Relaxed structures: Pnnm CrB4(100) on P63mc AlN(10-10)

2 cells of CrB4(100) on 2 of AlN(10-10), with [001] along [1-21-3]; the film is strained by +4.4% and −4.8% in the plane and +0.3% along its normal. The learned potential PET-MAD placed the film on the substrate, for up to three pairs of terminations. DFT then relaxed up to 6 Å on each side of the interface, with the rest of the substrate held and the rest of the film rigid, and the same atoms of each slab alone.

The interface (28 Al, 40 B, 10 Cr and 28 N atoms), relaxed in r2SCAN+rVV10:
106
Lattice="3.1016 4.9718 0 -3.1016 4.9718 0 0 0 43.2" pbc="T T F"
N -0.002 3.088 6.977
N -0.002 8.06 6.977
Al -0.003 4.838 7.174
Al -0.003 9.81 7.174
Al -1.552 2.504 7.743
Al 1.55 2.504 7.743
N -1.553 5.576 7.806
N 1.548 5.576 7.806
N -1.552 3.065 9.617
N 1.55 3.065 9.617
Al -1.552 4.949 9.653
Al 1.55 4.949 9.653
N -0.002 0.586 10.503
Al -0.001 2.49 10.499
N -0.002 5.558 10.503
Al -0.001 7.461 10.499
N 0 3.066 12.298
Al 0 4.963 12.298
N 0 8.038 12.298
Al 0 9.935 12.298
N -1.551 5.552 13.193
N 1.551 5.552 13.193
Al -1.551 7.449 13.193
Al 1.551 7.449 13.193
N -1.551 3.066 14.984
N 1.551 3.066 14.984
Al -1.551 4.963 14.984
Al 1.551 4.963 14.984
N 0 0.58 15.879
Al 0 2.478 15.879
N 0 5.552 15.879
Al 0 7.449 15.879
N 0 3.066 17.67
Al 0 4.963 17.67
N 0 8.038 17.67
Al 0 9.935 17.67
N -1.551 5.552 18.565
N 1.551 5.552 18.565
Al -1.551 7.449 18.565
Al 1.551 7.449 18.565
N -1.557 3.082 20.336
N 1.55 3.057 20.372
Al -1.542 4.979 20.366
Al 1.543 4.957 20.362
N -0.011 0.589 21.23
Al -0.033 2.489 21.243
Al 0.024 7.436 21.239
N 0.014 5.55 21.293
N -0.081 3.112 23.02
Al -3.06 4.963 23.005
N 0.064 8.041 23.037
Al -0.008 4.997 23.158
Al 1.541 2.503 23.732
N -1.597 5.648 23.873
N 1.655 5.495 24.038
Al 1.54 7.442 24.095
Cr 0.363 1.32 25.581
Cr 1.887 4.194 25.593
B 0.412 8.042 26.398
B -1.171 2.32 26.48
B -1.139 5.567 26.609
B -1.151 7.268 26.628
B 0.417 4.747 26.736
B -2.708 4.751 26.811
B 0.453 3.026 27.05
B 2.03 5.578 27.193
Cr 0.304 6.463 27.928
Cr -1.24 3.941 27.956
B -2.935 4.904 28.705
B -1.366 7.389 28.698
B 0.268 3.171 28.969
B 1.803 5.681 28.999
B -1.302 5.668 29.171
B 0.243 8.162 29.177
B -1.38 2.421 29.532
B 0.166 4.896 29.53
Cr 0.323 1.486 30.283
Cr 1.873 3.971 30.283
B -1.069 5.53 31.039
B 0.482 8.016 31.039
B -1.157 2.262 31.384
B 0.394 4.748 31.384
B -2.708 4.75 31.545
B -1.158 7.235 31.545
B 0.481 3.044 31.888
B 2.032 5.53 31.888
Cr -1.23 3.969 32.642
Cr 0.32 6.455 32.642
B -2.929 4.903 33.377
B -1.378 7.389 33.377
B 0.236 3.179 33.745
B 1.787 5.665 33.745
B -1.303 5.68 33.885
B 0.248 8.166 33.885
B -1.409 2.41 34.262
B 0.142 4.896 34.262
Cr 0.326 1.478 35.069
Cr 1.876 3.964 35.069
B -1.062 5.488 35.771
B 0.488 7.973 35.771
B -2.604 4.683 36.009
B -1.053 7.168 36.009
B -1.161 2.307 36.213
B 0.39 4.793 36.213
B 0.384 3.103 36.282
B 1.935 5.589 36.282

The strained slab of Pnnm CrB4(100) alone (40 B and 10 Cr atoms), relaxed in r2SCAN+rVV10:
50
Lattice="3.1016 4.9718 0 -3.1016 4.9718 0 0 0 24" pbc="T T F"
Cr 0.257 1.477 6.667
Cr 1.808 3.963 6.666
B -1.182 5.495 7.48
B 0.369 7.981 7.48
B -1.235 2.23 7.691
B -2.746 4.713 7.707
B 0.316 4.716 7.691
B -1.195 7.199 7.707
B 0.396 3.011 8.171
B 1.946 5.496 8.17
Cr -1.32 3.935 9.024
Cr 0.231 6.421 9.024
B -3.004 4.872 9.749
B -1.453 7.358 9.748
B 0.182 3.145 10.034
B 1.733 5.63 10.034
B -1.387 5.642 10.228
B 0.164 8.128 10.228
B -1.465 2.377 10.587
B 0.086 4.863 10.587
Cr 0.242 1.452 11.345
Cr 1.792 3.938 11.345
B -1.15 5.497 12.101
B 0.4 7.982 12.101
B -1.238 2.229 12.445
B 0.313 4.715 12.445
B -2.789 4.716 12.607
B -1.239 7.202 12.607
B 0.4 3.01 12.95
B 1.95 5.496 12.95
Cr -1.312 3.936 13.704
Cr 0.239 6.422 13.704
B -3.01 4.869 14.439
B -1.459 7.355 14.439
B 0.155 3.146 14.807
B 1.706 5.632 14.807
B -1.384 5.646 14.947
B 0.167 8.132 14.947
B 0.061 4.863 15.324
B 1.611 7.348 15.324
Cr 0.244 1.444 16.131
Cr 1.795 3.93 16.131
B -1.143 5.454 16.832
B 0.407 7.94 16.832
B -2.685 4.649 17.071
B -1.135 7.135 17.071
B -1.242 2.274 17.275
B 0.303 3.069 17.344
B 0.309 4.76 17.275
B 1.854 5.555 17.344

The interface (28 Al, 40 B, 10 Cr and 28 N atoms), relaxed in r2SCAN+rVV10:
106
Lattice="3.1016 4.9718 0 -3.1016 4.9718 0 0 0 43.2" pbc="T T F"
N -0.002 3.088 6.903
N -0.002 8.06 6.903
Al -0.003 4.838 7.099
Al -0.003 9.81 7.099
Al -1.552 2.504 7.669
Al 1.55 2.504 7.669
N -1.553 5.576 7.732
N 1.548 5.576 7.732
N -1.552 3.065 9.542
N 1.55 3.065 9.542
Al -1.552 4.949 9.578
Al 1.55 4.949 9.578
N -0.002 0.586 10.429
Al -0.001 2.49 10.425
N -0.002 5.558 10.429
Al -0.001 7.461 10.425
N 0 3.066 12.223
Al 0 4.963 12.223
N 0 8.038 12.223
Al 0 9.935 12.223
N -1.551 5.552 13.119
N 1.551 5.552 13.119
Al -1.551 7.449 13.119
Al 1.551 7.449 13.119
N -1.551 3.066 14.909
N 1.551 3.066 14.909
Al -1.551 4.963 14.909
Al 1.551 4.963 14.909
N 0 0.58 15.805
Al 0 2.478 15.805
N 0 5.552 15.805
Al 0 7.449 15.805
N 0 3.066 17.595
Al 0 4.963 17.595
N 0 8.038 17.595
Al 0 9.935 17.595
N -1.551 5.552 18.491
N 1.551 5.552 18.491
Al -1.551 7.449 18.491
Al 1.551 7.449 18.491
N -1.545 3.07 20.264
N 1.549 3.068 20.28
Al -1.56 4.967 20.287
Al 1.548 4.965 20.295
N -0.002 0.594 21.201
Al -0.008 2.486 21.179
N -0.015 5.55 21.202
Al 0.014 7.452 21.153
N 0.046 8.071 22.899
N -0.006 3.061 22.972
Al -0.026 4.943 23.003
Al 3.085 4.974 22.997
Al -1.486 7.476 23.82
N 1.507 5.587 23.858
N -1.571 5.553 23.967
Al 1.534 7.479 23.96
B 1.452 5.261 25.381
B -1.542 5.272 25.51
B 1.537 3.536 25.66
B -0.114 7.684 25.767
B -0.134 1.199 25.917
B -0.07 2.881 25.873
B -1.615 3.564 26.164
B 0.032 5.978 26.334
Cr -1.701 6.923 27.021
Cr -0.176 9.469 26.951
B -0.318 2.933 27.788
B 1.221 5.406 27.858
B -1.808 3.693 28.076
B -0.212 6.168 28.095
B -0.255 1.191 28.242
B 1.305 3.699 28.264
B -1.879 5.409 28.644
B -0.322 7.899 28.634
Cr -0.179 4.464 29.378
Cr 1.388 6.981 29.37
B -0.011 1.066 30.129
B 1.54 3.552 30.129
B -1.649 5.256 30.473
B -0.098 7.742 30.473
B -0.099 2.772 30.635
B 1.451 5.258 30.635
B -1.563 3.552 30.978
B -0.012 6.038 30.978
Cr -1.72 6.965 31.733
Cr -0.169 9.451 31.733
B -0.322 2.914 32.491
B 1.229 5.4 32.491
B -1.792 3.694 32.838
B -0.241 6.18 32.838
B -0.224 1.198 33.04
B 1.326 3.684 33.04
B -1.858 5.404 33.286
B -0.307 7.89 33.286
Cr -0.184 4.479 34.074
Cr 1.366 6.965 34.074
B -0.051 1.073 34.941
B 1.499 3.559 34.941
B -1.627 5.274 35.35
B -0.076 7.76 35.35
B -0.1 2.779 35.379
B 1.451 5.265 35.379
B -1.611 3.569 35.58
B -0.06 6.055 35.58
Cr -1.714 6.986 36.424
Cr -0.163 9.472 36.424

The strained slab of Pnnm CrB4(100) alone (40 B and 10 Cr atoms), relaxed in r2SCAN+rVV10:
50
Lattice="3.1016 4.9718 0 -3.1016 4.9718 0 0 0 24" pbc="T T F"
B 1.756 3.548 6.558
B 0.23 1.044 6.717
B 0.248 2.725 6.651
B 1.807 5.232 6.667
B 0.387 7.527 6.903
B -1.191 5.071 7.043
B -1.183 3.403 7.208
B 0.351 5.856 7.24
Cr -1.326 6.936 7.828
Cr 0.116 9.249 7.833
B 0.007 2.822 8.703
B 1.545 5.301 8.707
B -1.445 3.604 9.041
B 0.1 6.086 9.06
B 0.085 1.095 9.155
B 1.625 3.592 9.191
B -1.528 5.328 9.548
B 0.017 7.813 9.552
Cr 0.153 4.384 10.293
Cr 1.722 6.867 10.29
B 0.33 0.972 11.049
B 1.881 3.458 11.049
B -1.308 5.162 11.394
B 0.243 7.647 11.394
B 0.242 2.677 11.555
B 1.792 5.163 11.555
B -1.222 3.457 11.898
B 0.329 5.943 11.898
Cr -1.379 6.87 12.653
Cr 0.172 9.356 12.653
B 0.019 2.819 13.411
B 1.57 5.305 13.411
B -1.451 3.6 13.759
B 0.1 6.085 13.759
B 0.117 1.103 13.96
B 1.667 3.589 13.96
B -1.517 5.31 14.206
B 0.034 7.796 14.206
Cr 0.157 4.385 14.994
Cr 1.707 6.87 14.994
B 0.29 0.979 15.861
B 1.84 3.465 15.861
B 0.241 2.685 16.299
B -1.286 5.179 16.27
B 1.792 5.17 16.299
B 0.265 7.665 16.27
B -1.27 3.474 16.5
B 0.281 5.96 16.5
Cr -1.373 6.892 17.344
Cr 0.178 9.378 17.344

The interface (28 Al, 40 B, 10 Cr and 28 N atoms), relaxed in r2SCAN+rVV10:
106
Lattice="3.1016 4.9718 0 -3.1016 4.9718 0 0 0 43.2" pbc="T T F"
N -0.002 3.088 6.678
N -0.002 8.06 6.678
Al -0.003 4.838 6.874
Al -0.003 9.81 6.874
Al -1.552 2.504 7.444
Al 1.55 2.504 7.444
N -1.553 5.576 7.507
N 1.548 5.576 7.507
N -1.552 3.065 9.317
N 1.55 3.065 9.317
Al -1.552 4.949 9.353
Al 1.55 4.949 9.353
N -0.002 0.586 10.203
Al -0.001 2.49 10.2
N -0.002 5.558 10.203
Al -0.001 7.461 10.2
N 0 3.066 11.998
Al 0 4.963 11.998
N 0 8.038 11.998
Al 0 9.935 11.998
N -1.551 5.552 12.893
N 1.551 5.552 12.893
Al -1.551 7.449 12.893
Al 1.551 7.449 12.893
N -1.551 3.066 14.684
N 1.551 3.066 14.684
Al -1.551 4.963 14.684
Al 1.551 4.963 14.684
N 0 0.58 15.579
Al 0 2.478 15.579
N 0 5.552 15.579
Al 0 7.449 15.579
N 0 3.066 17.37
Al 0 4.963 17.37
N 0 8.038 17.37
Al 0 9.935 17.37
N -1.551 5.552 18.265
N 1.551 5.552 18.265
Al -1.551 7.449 18.265
Al 1.551 7.449 18.265
N -1.561 3.062 20.064
N 1.546 3.068 20.057
Al -1.555 4.963 20.054
Al 1.539 4.967 20.064
N -0.002 0.573 20.935
Al -0.002 2.467 20.938
N -0.017 5.557 20.954
Al -0.013 7.444 20.958
N 0.003 3.101 22.717
Al -3.083 4.966 22.741
Al -0.052 4.982 22.772
N -0.026 8.05 22.785
N 1.556 5.615 23.47
Al -1.538 2.527 23.59
N -1.595 5.556 23.642
Al -1.581 7.374 23.607
B 1.601 5.651 24.961
B 0.265 3.073 25.422
B -1.196 2.228 25.702
B 0.394 4.714 25.79
Cr 0.67 1.159 26.069
Cr 2.18 3.703 26.171
B -0.696 5.222 27.063
B 0.834 7.714 27.079
B -0.773 1.964 27.349
B 0.78 4.438 27.441
B -2.308 4.457 27.421
B -0.759 6.935 27.401
B 0.857 2.707 27.836
B 2.412 5.216 27.831
Cr -0.864 3.661 28.643
Cr 0.691 6.156 28.632
B -2.572 4.608 29.342
B -1.031 7.081 29.346
B 0.608 2.87 29.716
B 2.165 5.364 29.713
B -0.939 5.37 29.874
B 0.611 7.856 29.872
B -1.024 2.108 30.211
B 0.527 4.594 30.211
Cr 0.685 1.18 30.967
Cr 2.236 3.665 30.967
B -0.707 5.224 31.723
B 0.844 7.71 31.723
B -0.794 1.956 32.068
B 0.757 4.442 32.068
B -2.353 4.452 32.223
B -0.802 6.938 32.223
B 0.844 2.732 32.591
B 2.395 5.218 32.591
Cr -0.865 3.664 33.281
Cr 0.685 6.15 33.281
B -2.593 4.613 34.089
B -1.043 7.099 34.089
B 0.565 2.89 34.531
B -0.958 5.376 34.549
B 2.116 5.376 34.531
B 0.593 7.862 34.549
B -1.038 2.112 34.931
B 0.512 4.598 34.931
Cr 0.712 1.179 35.764
Cr 2.263 3.665 35.764
B -0.581 5.122 36.275
B 0.97 7.608 36.275
B -2.05 4.287 36.547
B -0.5 6.772 36.547

The strained slab of Pnnm CrB4(100) alone (40 B and 10 Cr atoms), relaxed in r2SCAN+rVV10:
50
Lattice="3.1016 4.9718 0 -3.1016 4.9718 0 0 0 25.6" pbc="T T F"
B 0.223 3.081 7.246
B 1.773 5.567 7.246
B -1.197 2.231 7.513
B 0.354 4.716 7.513
Cr 0.565 1.194 8.021
Cr 2.116 3.68 8.021
B -0.772 5.225 8.869
B 0.779 7.71 8.869
B -0.849 1.954 9.243
B 0.702 4.44 9.243
B -2.361 4.445 9.258
B -0.81 6.931 9.258
B 0.801 2.705 9.685
B 2.352 5.191 9.685
Cr -0.92 3.659 10.462
Cr 0.631 6.145 10.462
B -2.633 4.591 11.187
B -1.083 7.077 11.187
B 0.553 2.866 11.551
B 2.104 5.352 11.551
B -0.997 5.359 11.711
B 0.554 7.845 11.712
B -1.082 2.1 12.044
B 0.469 4.586 12.044
Cr 0.627 1.171 12.8
Cr 2.178 3.657 12.8
B -0.765 5.216 13.556
B 0.786 7.702 13.556
B -0.852 1.948 13.9
B 0.699 4.434 13.9
B -2.41 4.444 14.056
B -0.86 6.93 14.056
B 0.787 2.724 14.424
B 2.337 5.21 14.424
Cr -0.923 3.656 15.114
Cr 0.627 6.141 15.114
B -2.651 4.604 15.921
B -1.1 7.09 15.921
B 0.508 2.881 16.364
B -1.016 5.368 16.382
B 2.058 5.367 16.364
B 0.535 7.854 16.382
B -1.096 2.104 16.764
B 0.455 4.59 16.764
Cr 0.654 1.171 17.597
Cr 2.205 3.657 17.597
B -0.638 5.113 18.108
B 0.912 7.599 18.108
B -2.108 4.278 18.38
B -0.557 6.764 18.38
